Relaxed structures: I4/mmm TaNi2(112) on I4/mcm Ta2Ni(211)

4 cells of TaNi2(112) on 2 of Ta2Ni(211), with [1-10] along [11-3]; the film is strained by +1.1% and −4.7% in the plane and +1.1% along its normal. The learned potential PET-MAD placed the film on the substrate, for up to three pairs of terminations. DFT then relaxed up to 6 Å on each side of the interface, with the rest of the substrate held and the rest of the film rigid, and the same atoms of each slab alone.

The strained slab of I4/mmm TaNi2(112) alone (48 Ni and 24 Ta atoms), relaxed in r2SCAN+rVV10:
72
Lattice="3.5119 7.6941 0 -9.9698 0 0 0 0 25.6" pbc="T T F"
Ni -3.012 7.194 7.296
Ni -6.908 1.954 7.391
Ni -0.913 4.022 7.444
Ni -5.075 5.821 7.407
Ni -8.575 0.418 8.19
Ni -2.654 2.41 8.208
Ni -6.782 4.266 8.188
Ni -0.837 6.299 8.171
Ta -4.846 1.051 8.515
Ta 1.038 2.93 8.543
Ta -3.01 4.928 8.524
Ta 2.798 6.778 8.543
Ni -4.809 3.403 9.408
Ni -0.726 1.422 9.468
Ni 1.038 5.282 9.454
Ni -3.084 7.248 9.642
Ni -2.803 0.085 9.656
Ni -6.891 2.019 9.823
Ni -1.027 3.917 9.849
Ni -5.17 5.87 9.808
Ta -8.735 0.522 10.641
Ta -2.869 2.433 10.583
Ta -6.955 4.362 10.608
Ta -1.065 6.292 10.609
Ni 2.696 6.836 11.036
Ni -4.893 1.051 11.058
Ni 0.975 2.983 11.076
Ni -3.135 4.921 11.059
Ni -0.769 1.457 12.024
Ni -4.865 3.384 12.008
Ni 0.995 5.31 12.022
Ni -3.102 7.228 12.063
Ta -2.787 0.071 12.481
Ta -6.887 1.99 12.487
Ta -1.036 3.912 12.482
Ta -5.133 5.836 12.484
Ni -8.74 0.518 13.284
Ni -2.877 2.442 13.284
Ni -6.984 4.365 13.284
Ni -1.121 6.289 13.284
Ni -4.867 1.032 13.792
Ni 0.996 2.956 13.792
Ni -3.111 4.879 13.792
Ni 2.752 6.803 13.792
Ta -0.857 1.485 14.511
Ta -4.964 3.408 14.511
Ta 0.899 5.332 14.511
Ta -3.208 7.255 14.511
Ni -2.886 0.093 15.01
Ni -6.993 2.017 15.01
Ni -1.13 3.94 15.01
Ni -5.237 5.864 15.01
Ni -8.727 0.492 15.941
Ni -2.864 2.416 15.941
Ni -6.971 4.34 15.941
Ni -1.108 6.263 15.941
Ta -4.938 1.048 16.448
Ta 0.925 2.971 16.448
Ta -3.182 4.895 16.448
Ta 2.681 6.818 16.448
Ni -0.882 1.48 17.276
Ni -4.989 3.403 17.276
Ni 0.873 5.327 17.276
Ni -3.233 7.25 17.276
Ni -2.956 0.115 17.552
Ni -7.063 2.038 17.552
Ni -1.2 3.962 17.552
Ni -5.307 5.885 17.552
Ta -8.835 0.532 18.323
Ta -2.973 2.455 18.323
Ta -7.08 4.379 18.323
Ta -1.217 6.303 18.323

The interface (68 Ni and 64 Ta atoms), relaxed in r2SCAN+rVV10:
132
Lattice="3.5119 7.6941 0 -9.9698 0 0 0 0 35.84" pbc="T T F"
Ta -3.361 4.653 6.696
Ta 1.624 4.653 6.696
Ta -8.257 1.674 7.04
Ta -3.272 1.674 7.04
Ta -6.084 6.725 6.983
Ta -1.099 6.725 6.983
Ta -5.924 3.61 7.315
Ta -0.939 3.61 7.315
Ni -3.579 7.118 7.367
Ni 1.406 7.118 7.367
Ni -4.689 5.386 8.682
Ni 0.296 5.386 8.682
Ta -5.757 1.218 8.761
Ta -0.772 1.218 8.761
Ta -8.336 3.167 9.215
Ta -3.351 3.167 9.215
Ta -7.19 5.831 9.295
Ta -2.205 5.831 9.295
Ta -8.328 0.114 9.617
Ta -3.343 0.114 9.617
Ni -5.852 3.63 9.844
Ni -0.867 3.63 9.844
Ni -7.026 1.874 11.016
Ni -2.041 1.874 11.016
Ta -4.581 5.424 11.266
Ta 0.404 5.424 11.266
Ta -2.21 7.385 11.56
Ta 2.775 7.385 11.56
Ta -4.551 2.331 11.671
Ta 0.434 2.331 11.671
Ta -7.152 4.304 11.996
Ta -2.167 4.304 11.996
Ni -8.214 0.14 12.214
Ni -3.229 0.14 12.214
Ni -5.894 6.115 13.426
Ni -0.886 6.092 13.38
Ta -1.887 1.898 13.61
Ta -6.952 1.933 13.66
Ta -4.548 3.913 13.929
Ta 0.457 3.875 13.997
Ta -3.403 6.575 14.071
Ta 1.617 6.575 14.09
Ta -4.519 0.856 14.32
Ta -9.436 0.878 14.558
Ni -7.061 4.338 14.624
Ni -2.018 4.327 14.564
Ni -3.144 2.527 15.703
Ta -0.83 6.195 15.905
Ni -8.157 2.625 16.022
Ta -5.878 6.136 15.992
Ta -6.928 0.341 16.417
Ta -5.599 3.061 16.397
Ta -1.829 0.363 16.495
Ta -0.7 3.003 16.517
Ta -3.324 4.917 16.576
Ta 1.465 5.104 16.708
Ni -4.316 0.89 16.953
Ni -9.256 0.884 17.506
Ni -3.03 2.815 18.009
Ni -1.991 6.715 18.027
Ni -6.78 4.643 18.137
Ni -7.004 2.191 18.2
Ni -4.82 6.224 18.182
Ni -0.848 4.656 18.283
Ni 0.368 6.843 18.396
Ni -1.121 1.823 18.948
Ni -5.02 3.673 19.117
Ni -7.132 0.129 19.215
Ta 1.036 3.242 19.249
Ta 2.813 6.944 19.18
Ta -4.76 1.196 19.34
Ta -3.039 5.062 19.556
Ni -9.028 0.893 20.262
Ni -1.257 6.587 20.418
Ni -3.024 2.702 20.459
Ni -7.109 4.629 20.461
Ni -2.687 0.259 20.608
Ni -6.813 2.186 20.638
Ni -0.964 4.078 20.685
Ni -5.089 6.048 20.683
Ta 0.856 5.606 21.373
Ta -0.921 1.741 21.492
Ta -3.275 7.543 21.548
Ta -5.009 3.648 21.567
Ni -4.7 1.174 21.924
Ni 1.13 3.135 21.904
Ni 2.88 6.971 21.882
Ni -2.986 5.068 22.052
Ni -8.882 0.81 22.883
Ni -3.002 2.717 22.934
Ni -7.154 4.676 22.925
Ni -1.241 6.583 22.916
Ta -2.721 0.246 23.329
Ta -0.953 4.128 23.343
Ta -6.861 2.214 23.354
Ta -5.115 6.053 23.361
Ni -0.892 1.748 24.162
Ni -4.999 3.672 24.162
Ni 0.864 5.595 24.162
Ni -3.243 7.519 24.162
Ni -4.764 1.234 24.67
Ni 1.098 3.157 24.67
Ni -3.009 5.081 24.67
Ni 2.854 7.005 24.67
Ta -8.775 0.782 25.389
Ta -2.912 2.705 25.389
Ta -7.019 4.629 25.389
Ta -1.156 6.552 25.389
Ni -2.638 0.249 25.888
Ni -6.745 2.173 25.888
Ni -0.883 4.097 25.888
Ni -4.989 6.02 25.888
Ni -0.905 1.774 26.819
Ni -5.012 3.697 26.819
Ni 0.851 5.621 26.819
Ni -3.256 7.544 26.819
Ta -4.694 1.219 27.327
Ta 1.169 3.142 27.327
Ta -2.938 5.066 27.327
Ta 2.925 6.989 27.327
Ni -8.749 0.786 28.154
Ni -2.886 2.71 28.154
Ni -6.993 4.633 28.154
Ni -1.131 6.557 28.154
Ni -2.569 0.228 28.43
Ni -6.676 2.151 28.43
Ni -0.813 4.075 28.43
Ni -4.92 5.998 28.43
Ta -0.796 1.734 29.201
Ta -4.903 3.658 29.201
Ta 0.96 5.582 29.201
Ta -3.147 7.505 29.201

The interface (68 Ni and 64 Ta atoms), relaxed in r2SCAN+rVV10:
132
Lattice="3.5119 7.6941 0 -9.9698 0 0 0 0 38.4" pbc="T T F"
Ni -4.606 3.027 7.507
Ni 0.379 3.027 7.507
Ni -5.794 1.19 8.467
Ni -0.809 1.19 8.467
Ta -3.377 4.68 8.876
Ta 1.608 4.68 8.876
Ta -8.292 1.68 9.141
Ta -3.307 1.68 9.141
Ta -6.05 6.703 9.148
Ta -1.065 6.703 9.148
Ta -5.959 3.592 9.51
Ta -0.974 3.592 9.51
Ni -3.566 7.125 9.535
Ni 1.419 7.125 9.535
Ni -4.689 5.39 10.854
Ni 0.296 5.39 10.854
Ta -5.766 1.193 11.062
Ta -0.781 1.193 11.062
Ta -8.344 3.16 11.414
Ta -3.359 3.16 11.414
Ta -7.201 5.834 11.501
Ta -2.216 5.834 11.501
Ta -8.319 0.107 11.81
Ta -3.334 0.107 11.81
Ni -5.859 3.633 12.055
Ni -0.874 3.633 12.055
Ni -7.043 1.881 13.227
Ni -2.058 1.881 13.227
Ta -4.593 5.411 13.445
Ta 0.392 5.411 13.445
Ta -2.205 7.399 13.785
Ta 2.791 7.391 13.777
Ta -4.551 2.326 13.907
Ta 0.434 2.321 13.887
Ta -7.139 4.315 14.217
Ta -2.162 4.322 14.187
Ni -3.23 0.144 14.431
Ni -8.21 0.154 14.443
Ni -0.905 6.119 15.629
Ni -5.861 6.114 15.661
Ta -1.957 1.93 15.843
Ta -6.916 1.935 15.859
Ta 0.473 3.931 16.129
Ta -4.549 3.908 16.16
Ta -3.399 6.622 16.299
Ta 1.614 6.559 16.261
Ta -9.5 0.86 16.634
Ta -4.494 0.859 16.674
Ni -7.023 4.394 16.846
Ni -2.061 4.355 16.757
Ni -8.195 2.59 17.959
Ni -3.195 2.583 18.158
Ta -0.803 6.169 18.189
Ta -5.884 6.311 18.362
Ta -1.905 0.375 18.474
Ta -0.727 3.158 18.515
Ta -5.728 3.083 18.614
Ta -6.86 0.407 18.694
Ta -3.457 5.01 18.693
Ta 1.684 4.975 19.043
Ni 0.438 1.104 19.444
Ni -4.267 0.839 19.451
Ni -7.839 2.693 20.241
Ni -1.673 5.149 20.384
Ni -1.758 1.964 20.524
Ni 0.253 6.515 20.538
Ni -6.014 4.598 20.589
Ni -3.721 3.203 20.706
Ni -7.934 0.183 20.925
Ta 2.561 7.215 20.966
Ta -5.729 1.788 21.212
Ta 0.067 3.644 21.283
Ta -3.946 5.591 21.409
Ni -2.025 7.117 21.916
Ni -3.462 0.779 22.043
Ni 1.982 5.01 22.012
Ni 0.255 1.316 22.168
Ni -7.709 2.651 22.648
Ni -1.998 4.571 22.677
Ni -5.936 6.444 22.687
Ta 0.014 6.112 23.12
Ta -1.851 2.193 23.187
Ta -5.769 4.04 23.242
Ta -7.555 0.286 23.342
Ni -5.454 1.597 23.692
Ni 2.004 7.488 23.67
Ni 0.203 3.626 23.816
Ni -3.914 5.53 23.95
Ni -3.796 3.163 24.647
Ni 2.069 5.118 24.566
Ni -2.011 6.988 24.594
Ni 0.251 1.264 24.655
Ta -3.52 0.697 25.105
Ta -7.67 2.673 25.157
Ta -1.784 4.568 25.169
Ta -5.948 6.505 25.179
Ni -7.558 0.268 25.931
Ni -1.696 2.192 25.931
Ni -5.803 4.116 25.931
Ni 0.06 6.039 25.931
Ni -5.568 1.678 26.439
Ni 0.295 3.601 26.439
Ni -3.812 5.525 26.439
Ni 2.051 7.448 26.439
Ta 0.391 1.225 27.158
Ta -3.716 3.149 27.158
Ta 2.147 5.073 27.158
Ta -1.96 6.996 27.158
Ni -3.442 0.693 27.657
Ni -7.549 2.617 27.657
Ni -1.686 4.54 27.657
Ni -5.793 6.464 27.657
Ni -7.571 0.294 28.588
Ni -1.708 2.218 28.588
Ni -5.815 4.141 28.588
Ni 0.048 6.065 28.588
Ta -5.497 1.663 29.096
Ta 0.366 3.586 29.096
Ta -3.741 5.51 29.096
Ta 2.122 7.433 29.096
Ni 0.417 1.23 29.924
Ni -3.69 3.154 29.924
Ni 2.173 5.077 29.924
Ni -1.934 7.001 29.924
Ni -3.372 0.672 30.199
Ni -7.479 2.595 30.199
Ni -1.617 4.519 30.199
Ni -5.723 6.442 30.199
Ta -7.463 0.255 30.97
Ta -1.6 2.178 30.97
Ta -5.707 4.102 30.97
Ta 0.156 6.025 30.97
